Relaxed crystal structures

La2MgRhO6 (P21/c), relaxed in PBE:
{"group": "P2_1/c", "cell": {"a": 5.586, "b": 5.688, "c": 9.707, "beta": 125.21}, "sites": [["La", "4e", 0.2395, 0.0462, 0.7494], ["Mg", "2a", 0, 0, 0], ["Rh", "2d", 0.5, 0, 0.5], ["O", "4e", 0.1659, 0.2052, 0.4547], ["O", "4e", 0.2523, 0.7125, 0.4546], ["O", "4e", 0.3376, 0.022, 0.2533]]}

MgMnO3 (R-3), relaxed in PBE:
{"group": "R-3", "cell": {"a": 4.978, "c": 13.844}, "sites": [["Mg", "6c", 0, 0, 0.3598], ["Mn", "6c", 0, 0, 0.1581], ["O", "18f", 0.3164, 0.0261, 0.2441]]}

La2MgFeO6 (P21/c), relaxed in PBE:
{"group": "P2_1/c", "cell": {"a": 5.516, "b": 5.5, "c": 9.592, "beta": 125.64}, "sites": [["La", "4e", 0.246, 0.0278, 0.7515], ["Mg", "2a", 0, 0, 0], ["Fe", "2d", 0.5, 0, 0.5], ["O", "4e", 0.2009, 0.2111, 0.4658], ["O", "4e", 0.2496, 0.7292, 0.4619], ["O", "4e", 0.3282, 0.0089, 0.2602]]}

La2MgFeO6 (P21/c), relaxed in PBE:
{"group": "P2_1/c", "cell": {"a": 5.558, "b": 5.769, "c": 9.501, "beta": 125.66}, "sites": [["La", "4e", 0.24, 0.0518, 0.752], ["Mg", "2a", 0, 0, 0], ["Fe", "2d", 0.5, 0, 0.5], ["O", "4e", 0.1873, 0.1922, 0.4619], ["O", "4e", 0.2433, 0.699, 0.4544], ["O", "4e", 0.3421, 0.017, 0.2654]]}

La2MgCrO6 (P21/c), relaxed in PBE:
{"group": "P2_1/c", "cell": {"a": 5.537, "b": 5.56, "c": 9.615, "beta": 125.34}, "sites": [["La", "4e", 0.2432, 0.0326, 0.7496], ["Mg", "2a", 0, 0, 0], ["Cr", "2d", 0.5, 0, 0.5], ["O", "4e", 0.1876, 0.2084, 0.461], ["O", "4e", 0.2539, 0.7253, 0.4604], ["O", "4e", 0.3321, 0.0153, 0.259]]}

MgMn2O4 (I41/amd), relaxed in PBE:
{"group": "I4_1/amd", "origin": 2, "cell": {"a": 5.723, "c": 9.564}, "sites": [["Mg", "4a", 0, 0.75, 0.125], ["Mn", "8d", 0, 0, 0.5], ["O", "16h", 0, 0.4747, 0.2525]]}

LiMg2MnO4 (Cmce), relaxed in PBE:
{"group": "Cmce", "cell": {"a": 8.381, "b": 5.989, "c": 5.989}, "sites": [["Mn", "4a", 0, 0, 0], ["Li", "4b", 0.5, 0, 0], ["Mg", "8e", 0.25, 0.2468, 0.25], ["O", "8d", 0.2336, 0, 0], ["O", "8f", 0, 0.2305, 0.2307]]}

LiMg2MnO4 (C2/c), relaxed in PBE:
{"group": "I2/a", "cell": {"a": 8.071, "b": 6.096, "c": 6.091, "beta": 90.21}, "sites": [["Mn", "4a", 0, 0, 0], ["Mg", "4b", 0, 0.5, 0], ["Li", "4d", 0.25, 0.25, 0.25], ["Mg", "4c", 0.75, 0.25, 0.25], ["O", "4e", 0.25, 0.9931, 0], ["O", "4e", 0.25, 0.5197, 0], ["O", "8f", 1.0023, 0.2757, 0.2755]]}

LiMgNi2O4 (Imma), relaxed in PBE:
{"group": "Imma", "cell": {"a": 5.947, "b": 5.913, "c": 8.257}, "sites": [["Ni", "4a", 0, 0, 0], ["Li", "4b", 0, 0, 0.5], ["Ni", "4c", 0.25, 0.25, 0.25], ["Mg", "4d", 0.25, 0.25, 0.75], ["O", "8h", 0, -0.0004, 0.2359], ["O", "8i", 0.233, 0.25, 0.0007]]}

MgFeTi2O6 (R3), relaxed in PBE:
{"group": "R3", "cell": {"a": 5.104, "c": 14.027}, "sites": [["Fe", "3a", 0, 0, 0.357], ["Mg", "3a", 0, 0, 0.6479], ["Ti", "3a", 0, 0, 0.1481], ["Ti", "3a", 0, 0, 0.858], ["O", "9b", 0.3173, 0.0199, 0.2489], ["O", "9b", 0.6841, 0.9814, 0.756]]}

Y2MgFeO6 (P21/c), relaxed in PBE:
{"group": "P2_1/c", "cell": {"a": 5.248, "b": 5.564, "c": 9.22, "beta": 125.16}, "sites": [["Y", "4e", 0.2307, 0.07, 0.7498], ["Mg", "2a", 0, 0, 0], ["Fe", "2d", 0.5, 0, 0.5], ["O", "4e", 0.1556, 0.1873, 0.4495], ["O", "4e", 0.2582, 0.7086, 0.4425], ["O", "4e", 0.3663, 0.0349, 0.2612]]}

MgVO3 (Cmcm), relaxed in PBE:
{"group": "Cmcm", "cell": {"a": 5.291, "b": 10.213, "c": 5.271}, "sites": [["Mg", "4c", 0, 0.0757, 0.25], ["V", "4c", 0, 0.4299, 0.25], ["O", "4c", 0, 0.2676, 0.25], ["O", "8e", 0.263, 0, 0]]}
